Relaxed structures: amorphous SiO2/HfO2 with an oxide layer of 75% Sc and 25% Cs

Each slab has the added oxide between SiO2 below and HfO2 above. Learned potentials melted, quenched and relaxed it. DFT then relaxed only its middle, for up to 12 steps.

A slab (Cs2Hf24O106Sc6Si24), relaxed in r2SCAN:
162
Lattice="10.5 0 0 0 10.5 0 0 0 29" pbc="T T F"
O 0.076 7.246 5.042
O 2.615 6.814 5.218
O 3.907 4.44 5.622
O 7.717 6.801 5.571
O 5.443 2.107 5.709
O 1.752 9.341 5.684
O 6.523 4.466 5.76
Si 1.427 7.761 5.794
O 3.986 0.092 5.868
O 5.176 6.732 5.86
Si 9.23 7.217 5.971
Si 3.738 6.014 6.05
O 6.92 10.473 6.054
Si 5.208 3.607 6.186
O 9.103 8.836 6.157
Si 6.545 5.991 6.327
Si 5.449 0.635 6.388
Si 2.524 10.424 6.615
O 1.488 1.186 6.841
Si 8.323 10.082 6.825
O 9.348 0.839 7.027
O 9.539 5.99 7.015
O 10.342 3.313 7.056
O 1.266 7.563 7.41
Si 0.108 1.765 7.536
O 3.376 6.123 7.635
O 5.057 3.62 7.802
Si 10.142 4.735 7.836
O 5.37 0.556 8.007
O 6.45 5.825 7.978
O 2.964 9.984 8.134
O 7.96 9.428 8.251
O 1.083 5.178 8.446
Si 2.001 6.512 8.406
Si 5.653 4.68 8.865
Si 4.172 0.146 9.013
O 0.673 1.905 9.09
O 9.186 4.544 9.195
O 6.79 3.674 9.438
O 3.326 1.436 9.593
Si 8.24 9.593 9.818
O 2.25 7.122 9.871
O 4.622 5.144 9.994
Si 1.987 2.122 10.126
O 9.759 10.218 10.125
O 7.311 0.344 10.243
Si 8.199 3.675 10.182
O 9.081 2.357 10.431
O 4.832 10.005 10.355
O 7.806 8.252 10.575
O 2.565 3.541 10.725
Si 10.018 1.105 10.91
Si 6.061 0.209 11.242
Si 3.766 4.551 11.248
O 1.093 1.48 11.346
O 5.662 1.756 11.515
Si 2.038 7 11.496
O 7.562 3.872 11.723
O 0.5 6.492 11.738
O 3.014 5.769 11.987
Si 6.242 3.047 12.336
O 4.858 3.969 12.314
O 9.431 0.866 12.384
O 2.21 8.289 12.358
Sc 7.504 8.073 12.5
O 9.661 8.748 12.648
O 6.523 9.92 12.577
O 8.665 6.477 12.919
Si 10.102 7.157 12.906
Cs 10.2 3.695 13.379
Si 10.017 10.188 13.36
O 6.633 2.501 13.787
O 0.991 10.442 13.919
O 4.158 8.675 14.215
O 0.407 7.185 14.309
O 6.708 7.648 14.376
Sc 2.239 8.708 14.417
Cs 3.692 1.673 14.545
Sc 7.442 0.905 14.706
O 9.142 10.23 14.732
Si 5.542 8.648 14.991
O 6.084 10.133 15.362
O 9.207 5.291 15.699
O 2.122 4.832 15.773
O 8.62 2.083 15.889
Sc 7.312 6.05 15.908
Sc 0.278 0.603 15.951
O 5.593 4.971 15.981
Sc 3.812 6.028 16.022
Hf 0.576 6.092 16.029
O 2.289 7.428 16.116
O 2.042 10.024 16.209
O 5.219 7.786 16.348
O 0.638 2.438 16.69
O 3.824 2.806 17.263
Hf 9.188 3.296 17.308
O 0.096 7.465 17.52
O 7.53 4.597 17.639
O 7.533 7.268 17.61
O 0.287 4.785 17.732
O 10.449 10.095 17.666
Hf 5.48 3.782 17.782
Hf 1.88 8.801 17.846
O 7.454 9.856 17.794
Hf 2.107 3.569 17.852
O 3.77 5.346 17.877
O 6.41 2.102 18.204
Hf 5.763 8.603 18.201
Hf 9.029 8.654 18.257
O 3.767 8.362 18.401
O 9.114 1.925 18.792
O 1.627 2.234 19.18
Hf 7.316 0.756 19.279
Hf 7.434 5.851 19.322
Hf 0.344 0.833 19.403
Hf 0.243 5.983 19.396
O 1.801 7.284 19.38
Hf 3.637 6.495 19.491
O 5.702 7.104 19.481
O 1.733 9.884 19.59
O 5.708 4.559 19.667
O 2.072 4.799 19.733
O 9.065 7.224 19.657
O 5.78 9.957 19.73
O 9.089 4.671 19.806
O 9.056 9.967 19.834
O 0.322 0.6 21.448
O 3.813 0.6 21.447
O 7.319 0.595 21.445
O 0.326 5.847 21.428
O 3.809 5.848 21.43
O 7.319 5.842 21.426
O 0.321 3.318 21.64
O 3.821 3.319 21.64
O 7.32 3.313 21.631
O 0.323 8.572 21.63
O 3.819 8.572 21.63
O 7.321 8.568 21.624
Hf 2.07 4.435 21.919
Hf 5.571 4.43 21.914
Hf 9.071 4.429 21.914
Hf 2.071 9.691 21.928
Hf 5.571 9.686 21.922
Hf 9.072 9.685 21.923
Hf 0.321 1.848 23.035
Hf 3.82 1.849 23.034
Hf 7.321 1.846 23.031
Hf 0.323 7.095 23.015
Hf 3.819 7.097 23.016
Hf 7.321 7.094 23.01
O 9.07 0.548 23.403
O 2.07 0.553 23.41
O 5.571 0.55 23.4
O 2.069 5.803 23.393
O 5.569 5.801 23.381
O 9.072 5.798 23.382
O 2.071 8.245 23.447
O 5.573 8.241 23.442
O 9.069 8.238 23.44
O 2.071 2.997 23.453
O 5.574 2.995 23.453
O 9.067 2.993 23.452

A slab (Cs2Hf24O106Sc6Si24), relaxed in r2SCAN:
162
Lattice="10.5 0 0 0 10.5 0 0 0 29" pbc="T T F"
O 3.287 2.171 5.333
O 3.533 9.895 5.277
O 1.272 0.677 5.366
O 3.229 7.18 5.626
O 9.991 2.781 5.72
O 2.45 4.68 5.844
Si 2.821 0.724 5.88
O 5.011 3.895 6.021
O 9.232 0.253 6.069
Si 0.002 1.269 6.127
O 7.404 2.807 6.176
Si 3.462 3.5 6.24
Si 3.416 8.642 6.308
Si 2.376 6.126 6.538
Si 8.826 3.444 6.648
O 8.62 5.064 6.747
O 0.836 6.633 6.7
Si 6.089 3.212 7.024
O 1.993 8.897 7.103
O 4.726 8.61 7.241
O 7.237 9.408 7.195
O 6.768 6.92 7.44
Si 8.752 9.887 7.369
O 3.221 0.674 7.486
O 9.786 8.64 7.541
Si 0.744 7.982 7.63
O 0.48 1.343 7.687
O 5.498 1.942 7.846
O 3.233 3.182 7.839
Si 7.53 5.58 7.862
Si 6.188 8.374 7.858
O 6.457 4.384 8.075
O 3.021 6.167 8.053
O 9.069 2.975 8.19
Si 3.953 1.817 8.388
O 8.807 0.345 8.688
Si 9.789 1.639 8.747
O 1.119 7.598 9.162
O 8.269 5.652 9.33
Si 2.584 6.92 9.455
O 6.152 8.645 9.452
O 3.689 8.015 9.844
O 3.851 1.582 9.959
O 10.338 1.8 10.208
Si 5.001 8.554 10.61
O 7.622 3.286 10.695
Si 8.258 4.765 10.7
O 2.356 6.044 10.766
O 9.808 4.646 11.252
O 4.625 9.96 11.291
Si 4.375 1.052 11.408
Si 10.006 1.122 11.658
O 5.575 7.559 11.738
Cs 9.689 7.793 11.661
O 5.792 1.723 11.769
O 4.568 5.159 11.775
O 7.317 5.584 11.761
O 8.365 1.114 11.919
Si 7.273 2.303 11.96
O 0.168 10.262 11.984
Si 2.99 5.412 12.134
O 1.919 4.173 12.267
Si 5.828 6.061 12.328
Si 0.305 3.92 12.359
O 3.309 1.45 12.554
O 0.038 2.358 12.573
O 7.297 3.122 13.383
O 2.927 6.409 13.415
O 10.33 4.501 13.784
O 5.993 6.006 13.909
Si 3.349 2.236 14.002
O 4.201 3.601 13.998
Sc 8.307 4.773 14.335
O 8.502 6.676 14.343
O 0.795 7.329 14.551
O 1.915 2.36 14.734
O 5.93 9.084 14.78
Cs 0.09 10.453 14.814
Si 2.313 6.841 14.88
O 4.341 1.343 14.976
Sc 5.888 3.096 14.961
Sc 6.723 7.388 15.24
Sc 0.877 3.904 15.469
O 3.002 8.032 15.726
O 2.245 5.382 15.774
Hf 5.507 0.035 15.924
O 7.028 4.443 15.896
Hf 9.85 7 15.871
O 6.807 1.573 16.018
O 9.653 4.985 16.085
O 8.442 8.43 16.056
O 6.415 7.117 17.32
O 0.969 7.152 17.344
O 1.324 3.178 17.404
O 4.054 10.379 17.465
O 3.933 3.221 17.617
Sc 8.057 4.865 17.628
O 6.604 10.062 17.621
O 1.513 10.3 17.564
O 8.954 3.051 17.711
Hf 2.566 8.474 17.747
O 3.695 6.657 17.841
O 9.208 10.232 17.775
Sc 7.937 1.318 17.854
Hf 2.703 4.914 17.874
O 8.988 6.719 17.86
Hf 2.592 1.502 17.962
Hf 7.919 8.522 18.044
O 6.367 4.863 18.865
Hf 5.318 6.743 19.042
O 6.357 1.618 19.099
Hf 10.372 3.218 19.151
Hf 5.219 3.255 19.231
O 1.192 5.042 19.152
Hf 0.025 6.769 19.204
Hf 0.099 10.247 19.207
Hf 5.277 10.189 19.197
O 1.207 1.555 19.383
O 1.238 8.486 19.404
O 6.432 8.438 19.535
O 3.91 8.591 19.457
O 3.849 1.429 19.599
O 3.897 4.903 19.638
O 9.204 4.91 19.635
O 9.197 1.465 19.685
O 9.21 8.495 19.677
O 5.066 3.223 21.284
O 10.318 3.217 21.3
O 5.066 6.724 21.28
O 10.318 6.72 21.301
O 5.065 10.226 21.284
O 10.316 10.216 21.298
O 2.54 3.223 21.482
O 7.792 3.226 21.489
O 2.537 6.723 21.478
O 7.794 6.728 21.489
O 2.538 10.22 21.479
O 7.79 10.229 21.491
Hf 3.657 1.472 21.765
Hf 8.908 1.476 21.785
Hf 3.656 4.975 21.765
Hf 8.909 4.976 21.785
Hf 3.656 8.473 21.762
Hf 8.908 8.478 21.783
Hf 1.077 3.219 22.88
Hf 6.318 3.227 22.872
Hf 1.076 6.72 22.879
Hf 6.318 6.727 22.869
Hf 1.076 10.218 22.878
Hf 6.317 10.228 22.872
O 5.027 1.479 23.241
O 5.025 4.98 23.239
O 5.025 8.477 23.236
O 2.227 1.469 23.297
O 7.468 1.479 23.307
O 10.285 1.469 23.253
O 2.224 4.974 23.297
O 7.465 4.977 23.302
O 10.281 4.968 23.258
O 2.225 8.467 23.297
O 7.465 8.479 23.303
O 10.281 8.476 23.257

A slab (Cs2Hf24O106Sc6Si24), relaxed in r2SCAN:
162
Lattice="10.5 0 0 0 10.5 0 0 0 29" pbc="T T F"
O 6.418 1.572 5.394
O 6.151 4.342 5.419
O 4.098 6.416 5.395
O 1.29 6.825 5.439
O 9.166 7.465 5.539
O 8.534 3.008 5.566
O 7.341 9.453 5.7
O 0.769 2.7 5.965
Si 6.956 3.012 5.963
O 10.021 4.987 6.028
Si 5.498 5.743 6.027
O 6.619 6.899 5.971
O 4.811 10.078 5.959
Si 2.75 7.057 6.134
Si 6.309 0.128 6.153
Si 10.364 6.546 6.169
Si 7.791 7.989 6.253
O 2.642 0.963 6.424
Si 9.867 3.431 6.374
O 2.774 8.665 6.365
Si 3.431 10.082 6.787
Si 2.055 2.389 6.922
O 3.116 3.634 6.942
O 5.06 5.32 7.533
O 2.64 6.227 7.527
O 6.863 2.955 7.596
O 6.517 0.387 7.738
O 10.346 6.828 7.78
O 9.66 3.035 7.949
Si 3.524 4.917 7.886
O 8.091 8.083 7.861
O 3.594 10.123 8.394
O 1.585 2.335 8.48
Si 6.589 1.735 8.623
Si 9.029 7.041 8.7
O 8.13 5.674 8.874
Si 0.246 2.985 9.164
O 5.136 1.993 9.306
O 3.48 4.538 9.429
O 7.668 1.576 9.795
O 0.308 4.499 9.802
Si 2.948 9.922 9.875
O 1.336 10.161 9.968
O 9.78 7.038 10.182
Si 7.351 5.53 10.314
O 3.28 8.386 10.328
O 10.458 1.974 10.361
O 6.054 4.588 10.369
O 9.165 10.234 10.511
Si 0.097 0.388 10.735
Si 4.444 4.556 10.718
Si 10.146 5.571 10.829
O 6.897 6.974 10.831
O 6.841 9.572 10.785
O 3.615 0.543 10.869
Si 4.792 1.689 10.865
Si 7.66 0.485 11.052
O 8.595 4.991 11.319
O 4.219 3.131 11.492
O 3.994 5.901 11.508
O 6.068 1.233 11.7
Si 3.679 7.529 11.666
Si 6.568 8.306 11.697
O 5.041 8.206 12.207
O 0.385 5.582 12.252
O 0.369 0.442 12.355
O 8.278 0.834 12.567
O 2.541 7.687 12.765
O 7.458 8.386 13.034
Si 9.695 1.111 13.288
O 9.874 2.725 13.41
Sc 9.315 4.652 13.457
Sc 1.76 6.257 13.828
Cs 2.795 0.192 13.886
O 9.042 6.723 14.225
Si 7.765 7.709 14.447
Cs 6.347 1.676 14.495
O 9.866 0.615 14.814
O 0.341 4.826 14.913
O 6.534 6.892 15.111
O 8.271 4.196 15.197
O 3.077 5.773 15.193
O 1.102 7.462 15.396
O 2.057 2.84 15.577
O 8.04 8.87 15.603
Sc 0.116 2.714 15.7
Hf 10.133 6.303 15.966
O 3.292 9.425 16.331
Hf 3.13 4.216 16.49
Sc 6.989 4.904 16.501
Sc 2.87 7.532 16.561
O 9.031 1.831 16.737
O 5.102 4.134 16.668
Hf 8.828 10.347 16.823
O 4.783 1.525 16.912
O 8.374 6.4 16.921
Sc 6.666 7.848 17.014
O 4.792 7.201 17.116
O 10.482 9.695 17.481
O 6.019 9.701 17.577
Hf 4.089 10.464 17.745
O 0.372 3.062 17.835
O 0.134 6.12 17.91
O 7.204 3.352 18.029
O 2.878 5.794 17.957
O 3.207 3.11 18.223
Hf 5.288 2.828 18.419
O 6.707 6.127 18.477
O 7.94 8.417 18.646
O 8.024 0.685 18.666
Hf 8.99 2.604 18.654
O 2.266 8.206 18.719
O 2.392 0.593 18.806
Hf 4.793 6.372 18.908
Hf 8.746 6.439 18.97
Hf 0.968 9.721 19.15
Hf 1.653 2.638 19.318
Hf 1.459 6.346 19.355
Hf 6.781 9.838 19.448
O 5.221 0.971 19.514
O 10.44 1.159 19.65
O 4.889 4.475 19.632
O 9.267 4.545 19.552
O 10.291 7.854 19.69
O 5.139 8.204 19.672
O 1.525 4.501 19.982
O 3.284 2.79 21.225
O 8.534 2.79 21.228
O 3.284 6.292 21.226
O 8.534 6.291 21.228
O 3.285 9.79 21.225
O 8.535 9.788 21.227
O 0.562 2.787 21.428
O 5.813 2.789 21.423
O 0.562 6.287 21.426
O 5.813 6.288 21.422
O 0.563 9.787 21.425
O 5.813 9.79 21.422
Hf 4.702 1.04 21.71
Hf 9.952 1.035 21.712
Hf 4.701 4.54 21.709
Hf 9.95 4.536 21.714
Hf 4.7 8.039 21.708
Hf 9.95 8.037 21.713
Hf 2.038 2.787 22.813
Hf 7.287 2.788 22.813
Hf 2.038 6.286 22.813
Hf 7.287 6.288 22.813
Hf 2.039 9.786 22.812
Hf 7.286 9.788 22.812
O 0.893 1.036 23.238
O 3.335 1.038 23.182
O 6.142 1.04 23.235
O 8.584 1.037 23.185
O 0.892 4.537 23.241
O 3.333 4.539 23.181
O 6.142 4.54 23.236
O 8.583 4.54 23.186
O 0.894 8.037 23.238
O 3.334 8.039 23.184
O 6.142 8.039 23.234
O 8.583 8.039 23.187

A slab (Cs2Hf24O106Sc6Si24), relaxed in r2SCAN:
162
Lattice="10.5 0 0 0 10.5 0 0 0 29" pbc="T T F"
O 2.559 4.74 5.128
O 4.433 6.752 5.142
O 5.259 4.156 5.198
O 10.474 4.151 5.465
Si 4.066 5.213 5.576
O 2.59 8.597 5.574
O 5.133 9.379 5.638
O 5.955 1.586 5.683
O 7.864 3.404 5.875
O 10.284 9.016 5.853
Si 4.122 8.143 5.981
Si 6.244 3.152 6.062
Si 1.242 4.993 6.08
O 0.971 6.608 6.111
O 7.634 10.082 6.139
Si 6.064 0.06 6.296
Si 1.165 8.214 6.282
Si 9.262 3.897 6.54
Si 8.955 9.348 6.778
O 3.843 5.244 7.175
O 9.126 5.378 7.182
O 8.441 7.936 7.352
O 5.896 3.523 7.608
O 1.379 4.453 7.631
O 4.256 7.725 7.579
O 5.434 0.229 7.796
O 9.848 2.943 7.754
O 1.408 8.662 7.815
O 6.817 6.023 7.956
Si 8.358 6.497 8.032
O 9.446 10.3 7.992
Si 3.867 6.323 8.369
Si 0.545 3.571 8.729
Si 6.134 4.733 8.669
O 2.464 6.51 9.078
Si 1.806 7.978 9.203
O 1.532 2.476 9.316
Si 5.768 0.499 9.379
O 4.88 5.521 9.391
O 7.375 0.446 9.503
Si 8.884 10.396 9.534
O 8.687 6.431 9.593
O 7.138 3.989 9.714
O 0.384 7.717 9.826
O 10.394 4.498 9.979
O 5.272 1.857 10.141
O 2.747 8.776 10.177
O 5.018 9.855 10.216
O 9.906 0.861 10.321
O 8.824 9.046 10.483
Si 2.08 2.205 10.813
Si 9.401 5.564 10.752
O 2.69 0.712 10.857
Si 3.588 9.847 11.014
O 3.288 3.265 11.116
Si 10.085 8.21 11.105
Si 7.421 3.629 11.282
Si 4.717 2.561 11.535
O 8.425 2.411 11.642
O 8.294 4.911 11.747
Si 9.851 1.631 11.756
O 0.794 2.424 11.807
O 9.838 6.753 11.828
O 5.948 3.566 11.954
O 0.493 9.093 12.066
O 3.899 9.434 12.511
O 4.309 1.725 12.824
Cs 6.258 7.35 13.04
O 9.87 0.695 13.067
Si 0.194 9.833 13.495
Hf 3.814 0.256 14.136
O 1.659 10.069 14.147
O 9.644 8.896 14.302
O 5.752 0.632 14.762
O 7.58 2.903 14.817
O 10.287 4.893 15.035
Sc 9.811 6.752 14.988
Cs 2.508 3.912 15.165
O 3.952 9.029 15.344
Si 6.74 1.739 15.511
O 8.005 5.991 15.696
O 3.269 0.991 15.887
Sc 8.777 4.12 15.999
O 0.808 7.64 15.969
O 7.343 8.404 16.057
O 7.737 0.596 16.189
Hf 1.994 9.355 16.221
Sc 5.73 9.475 16.256
Sc 9.105 9.575 16.283
O 0.35 0.082 16.378
O 6.075 2.342 16.9
Hf 7.418 6.904 17.504
O 9.3 7.938 17.647
O 9.205 2.615 17.662
O 5.426 7.997 17.701
O 2.026 2.553 17.836
O 9.153 5.341 17.831
O 2.473 7.997 17.82
Sc 3.803 1.387 17.925
O 2.315 5.393 17.924
O 5.731 5.503 17.916
O 5.658 0.085 17.962
O 2.22 10.483 17.995
Sc 0.535 6.672 18.113
O 9.107 0.032 18.206
Hf 0.43 1.31 18.222
Hf 7.454 1.301 18.227
Hf 3.966 6.643 18.371
O 4.154 2.959 19.163
O 7.408 8.077 19.35
O 7.332 2.878 19.427
Hf 2.167 3.944 19.366
Hf 9.191 4.075 19.414
Hf 5.774 4.195 19.492
Hf 9.2 9.044 19.537
Hf 5.656 9.237 19.519
O 0.499 8.057 19.584
Hf 2.27 9.212 19.56
O 0.364 2.827 19.656
O 0.451 5.338 19.82
O 0.512 0.096 19.918
O 3.935 0.087 19.913
O 3.992 8 19.867
O 7.334 0.102 19.958
O 7.5 5.325 19.982
O 3.968 5.354 19.957
O 2.2 4.191 21.593
O 5.701 4.191 21.593
O 9.202 4.19 21.592
O 2.201 9.44 21.594
O 5.7 9.44 21.594
O 9.203 9.44 21.595
O 2.201 1.465 21.786
O 5.701 1.466 21.789
O 9.199 1.466 21.786
O 2.2 6.717 21.785
O 5.701 6.717 21.788
O 9.2 6.716 21.786
Hf 0.449 0.351 22.076
Hf 3.95 0.35 22.077
Hf 7.45 0.351 22.078
Hf 0.45 5.601 22.075
Hf 3.95 5.602 22.075
Hf 7.45 5.602 22.076
Hf 2.201 2.937 23.176
Hf 5.701 2.937 23.176
Hf 9.201 2.938 23.176
Hf 2.201 8.187 23.177
Hf 5.702 8.187 23.178
Hf 9.202 8.187 23.178
O 0.45 4.231 23.549
O 3.95 4.231 23.549
O 7.452 4.23 23.549
O 0.45 1.79 23.599
O 3.951 1.79 23.602
O 7.45 1.789 23.604
O 0.451 7.039 23.601
O 3.95 7.039 23.601
O 7.451 7.039 23.603
O 0.451 9.481 23.552
O 3.951 9.481 23.552
O 7.45 9.48 23.551

A slab (Cs2Hf24O106Sc6Si24), relaxed in r2SCAN:
162
Lattice="10.5 0 0 0 10.5 0 0 0 29" pbc="T T F"
O 8.712 0.802 5.253
O 3.571 0.845 5.42
O 0.924 1.578 5.367
O 3.072 6.178 5.409
O 9.361 3.34 5.495
O 2.744 3.464 5.509
O 8.337 8.736 5.694
O 6.132 10.405 5.651
Si 9.87 1.815 5.832
O 0.664 5.128 5.816
Si 2.43 1.911 5.937
O 8.807 6.131 5.904
O 4.128 8.732 5.879
Si 7.721 10.218 5.996
Si 2.249 4.91 6.057
Si 9.651 4.77 6.239
Si 4.583 10.281 6.178
Si 3.612 7.319 6.465
Si 8.448 7.494 6.735
O 4.711 6.505 7.343
O 9.931 1.533 7.436
O 7.008 7.413 7.428
O 2.352 7.602 7.474
O 2.51 1.845 7.564
O 7.852 10.403 7.609
O 2.392 4.998 7.682
O 4.439 0.126 7.781
O 9.295 4.494 7.811
O 9.434 7.773 8.012
O 7.606 2.42 8.105
O 6.715 4.896 8.193
Si 6.062 6.389 8.203
Si 8.604 1.15 8.29
Si 2.115 6.365 8.513
Si 3.667 1.329 8.582
Si 7.96 3.932 8.563
O 4.771 2.489 8.959
O 0.707 6.483 9.252
Si 9.962 7.47 9.484
O 3.193 6.616 9.685
O 5.947 6.975 9.705
O 9.077 0.741 9.773
O 3.028 0.532 9.878
O 8.314 3.835 10.146
O 10.351 8.911 10.073
Si 4.509 3.316 10.412
O 2.953 3.85 10.389
O 8.922 6.703 10.456
O 5.406 4.654 10.591
O 0.351 4.221 10.74
Si 9.877 10.271 10.83
Si 5.637 6.167 11.088
Cs 6.129 10.104 11.088
Si 2.953 7.103 11.206
Si 9.421 3.731 11.334
O 2.499 8.678 11.275
Si 2.422 10.351 11.253
O 0.837 0.346 11.376
Si 1.811 4.344 11.443
O 4.803 2.271 11.574
O 4.445 6.987 11.85
O 2.003 5.945 11.869
Si 8.518 6.399 12.01
O 9.534 2.367 12.124
O 6.897 6.345 12.07
O 8.943 9.978 12.066
O 8.967 4.859 12.487
O 3.108 0.409 12.578
O 1.816 3.261 12.646
O 9.184 7.327 13.07
Sc 3.665 2.371 13.218
O 4.245 4.39 13.223
Sc 0.446 1.844 13.411
Sc 9.291 9.153 13.874
O 9.906 0.523 14.628
O 2.176 1.845 14.761
O 6.991 3.809 14.819
O 7.619 8.942 14.839
O 10.092 3.054 14.874
Sc 8.862 4.551 14.901
Hf 4.932 4.698 14.905
O 4.912 2.424 15.004
O 0.284 8.388 15.129
Cs 3.284 9.242 15.095
O 5.893 6.397 15.215
Si 6.335 2.625 15.778
O 9.165 6.331 15.828
O 3.124 4.483 15.918
O 7.3 1.418 16.103
Hf 7.205 7.575 16.069
Hf 9.347 1.604 16.156
Si 10.255 7.509 16.328
Hf 2.392 2.508 16.514
O 5.813 3.612 17.031
O 8.849 3.613 16.984
O 0.7 1.308 17.132
O 5.765 8.526 17.083
O 3.6 1.113 17.279
O 0.969 7.018 17.323
O 9.172 8.306 17.31
Sc 2.362 5.557 17.387
O 1.078 3.949 17.759
O 3.615 7.144 18.097
O 8.922 0.708 18.204
O 7.257 6.628 18.22
O 3.458 3.886 18.492
Hf 5.59 7.673 18.782
Hf 0.338 0.539 18.937
Hf 8.948 3.89 18.882
O 1.913 9.673 18.863
Hf 5.427 3.807 18.952
Hf 3.541 0.509 19.105
Hf 8.729 7.671 19.159
O 7.287 2.842 19.275
Hf 2.378 7.747 19.43
Sc 7.482 0.583 19.456
O 2.004 1.729 19.526
O 7.15 9.039 19.478
Hf 1.788 3.779 19.598
O 9.522 5.744 19.639
O 1.846 5.825 19.615
O 4.871 1.976 19.747
O 10.17 2.494 19.734
O 5.198 5.685 19.73
O 4.366 9.149 19.735
O 10.017 9.221 19.789
O 3.333 0.484 21.362
O 8.586 0.478 21.361
O 3.334 3.971 21.353
O 8.588 3.989 21.353
O 3.339 7.46 21.359
O 8.591 7.489 21.351
O 5.863 3.98 21.541
O 5.864 7.477 21.542
O 0.612 0.48 21.567
O 5.858 0.481 21.556
O 0.611 3.982 21.555
O 0.619 7.483 21.551
Hf 4.742 2.232 21.843
Hf 9.999 2.232 21.845
Hf 4.743 5.727 21.837
Hf 9.999 5.735 21.838
Hf 4.75 9.226 21.84
Hf 9.999 9.23 21.85
Hf 7.33 0.482 22.941
Hf 2.083 3.978 22.942
Hf 7.327 3.984 22.933
Hf 2.082 7.474 22.944
Hf 7.332 7.48 22.933
Hf 2.083 0.478 22.95
O 3.373 2.231 23.319
O 8.619 2.239 23.307
O 3.372 5.718 23.313
O 8.619 5.739 23.304
O 3.374 9.222 23.307
O 8.622 9.231 23.317
O 0.932 2.233 23.375
O 6.18 2.237 23.366
O 0.929 5.733 23.371
O 6.178 5.731 23.362
O 0.934 9.225 23.381
O 6.183 9.228 23.365

A slab (Cs2Hf24O106Sc6Si24), relaxed in r2SCAN:
162
Lattice="10.5 0 0 0 10.5 0 0 0 29" pbc="T T F"
O 4.519 5.859 5.097
O 6.736 7.377 5.236
O 4.384 8.617 5.198
O 4.951 3.143 5.431
O 5.227 0.574 5.633
O 8.844 5.83 5.574
Si 5.155 7.275 5.619
O 8.979 3.137 5.773
O 2.621 10.382 5.885
O 0.638 4.596 6.03
Si 4.517 4.554 6.088
Si 4.161 9.939 6.105
Si 8.043 7.101 6.17
O 9.036 8.365 6.232
O 8.569 0.456 6.279
O 1.422 2.11 6.34
Si 9.541 4.578 6.289
Si 5.426 1.963 6.448
Si 8.461 1.982 6.795
O 3.075 4.313 6.781
Si 1.598 0.597 6.921
Si 1.624 3.633 6.895
O 6.899 2.22 7.014
Si 9.264 9.726 7.069
O 0.322 10.137 7.114
O 5.689 4.797 7.194
O 5.017 7.252 7.246
O 7.51 6.721 7.668
O 4.37 9.854 7.744
O 4.508 1.939 7.802
O 9.303 4.631 7.923
Si 6.006 6.187 7.967
O 9.339 2.092 8.176
O 2.257 0.732 8.399
O 1.1 3.578 8.448
O 8.564 9.489 8.536
Si 3.866 0.668 8.585
Si 10.008 3.449 8.808
O 5.671 6.011 9.492
Si 8.712 8.99 10.065
O 4.043 0.836 10.214
O 8.656 7.388 10.327
O 9.914 3.447 10.433
O 1.772 2.258 10.613
O 10.136 9.417 10.717
O 7.432 9.701 10.798
Si 5.676 6.241 11.083
Si 2.822 1.193 11.25
Si 0.412 2.608 11.419
O 5.56 7.86 11.355
O 7.142 5.702 11.61
O 1.965 10.353 11.567
O 10.168 1.217 11.817
O 4.519 5.446 11.802
Si 8.436 6.681 11.81
Si 0.372 10.238 11.881
Si 6.614 8.911 11.985
Cs 7.18 2.394 12.335
O 9.674 6.029 12.525
O 3.24 1.92 12.667
O 7.8 7.964 12.688
O 0.868 3.239 12.841
O 6.216 9.857 13.183
O 0.214 9.664 13.374
Si 2.236 2.815 13.668
Sc 4.287 5.325 13.744
O 2.837 4.15 14.238
O 1.312 7.298 14.281
O 5.878 4.379 14.414
Sc 10.052 5.945 14.516
Si 0.342 8.573 14.572
Sc 7.734 9.268 14.578
O 9.369 7.939 14.798
O 8.18 0.603 14.931
O 4.069 6.883 14.902
O 1.967 1.834 14.954
O 8.367 5.146 14.981
Cs 4.933 1.007 15.391
Si 6.981 4.6 15.56
O 10.415 3.214 15.964
O 0.899 9.004 16.024
O 6.654 8.694 16.094
Hf 2.265 7.232 16.241
Si 1.098 2.128 16.302
Sc 8.766 1.724 16.394
O 7.277 3.229 16.407
O 0.655 5.818 16.378
Hf 5.267 7.339 16.461
O 3.686 8.731 16.618
O 0.18 0.864 16.66
O 6.428 5.581 16.783
O 3.551 6.025 17.334
O 1.825 2.801 17.633
Hf 0.075 4.437 17.717
O 8.607 0.351 17.917
Hf 0.123 9.704 17.926
O 2.041 0.13 18.224
O 5.287 0.207 18.185
O 1.701 8.027 18.215
O 8.99 2.919 18.267
O 8.984 8.395 18.316
O 5.311 3.233 18.414
O 9.046 5.457 18.435
O 5.43 8.058 18.371
Hf 7.223 4.063 18.456
Sc 3.445 4.259 18.549
Sc 7.102 9.544 18.502
Hf 3.655 9.493 18.569
O 1.442 5.063 18.999
O 0.042 0.214 19.724
Hf 5.333 1.575 19.748
O 6.907 5.656 19.654
Hf 8.762 7.01 19.706
Hf 1.84 1.495 19.81
Hf 8.909 1.506 19.777
Hf 1.958 6.807 19.806
Hf 5.35 6.809 19.921
O 7.098 0.44 19.979
O 3.784 5.603 19.975
O 3.651 0.396 20.126
O 3.403 2.88 20.152
O 7.19 2.94 20.201
O 3.572 8.164 20.214
O 0.178 2.712 20.289
O 0.122 7.609 20.296
O 7.124 8.161 20.264
O 1.867 1.682 21.93
O 5.36 1.68 21.931
O 8.854 1.68 21.932
O 1.864 6.939 21.905
O 5.357 6.934 21.909
O 8.856 6.935 21.906
O 1.864 4.209 22.115
O 5.359 4.207 22.125
O 8.86 4.206 22.12
O 1.866 9.466 22.103
O 5.369 9.463 22.106
O 8.864 9.464 22.104
Hf 0.112 3.094 22.413
Hf 3.611 3.091 22.417
Hf 7.109 3.093 22.418
Hf 0.115 8.349 22.383
Hf 3.616 8.346 22.385
Hf 7.114 8.345 22.387
Hf 1.867 0.425 23.507
Hf 5.366 0.425 23.51
Hf 8.864 0.424 23.509
Hf 1.863 5.687 23.494
Hf 5.36 5.687 23.501
Hf 8.861 5.687 23.496
O 0.113 1.72 23.882
O 3.613 1.719 23.892
O 7.109 1.721 23.893
O 0.114 4.539 23.93
O 3.608 4.537 23.937
O 7.112 4.539 23.936
O 0.111 6.979 23.855
O 3.609 6.979 23.862
O 7.109 6.979 23.864
O 0.116 9.777 23.921
O 3.617 9.775 23.921
O 7.118 9.776 23.927
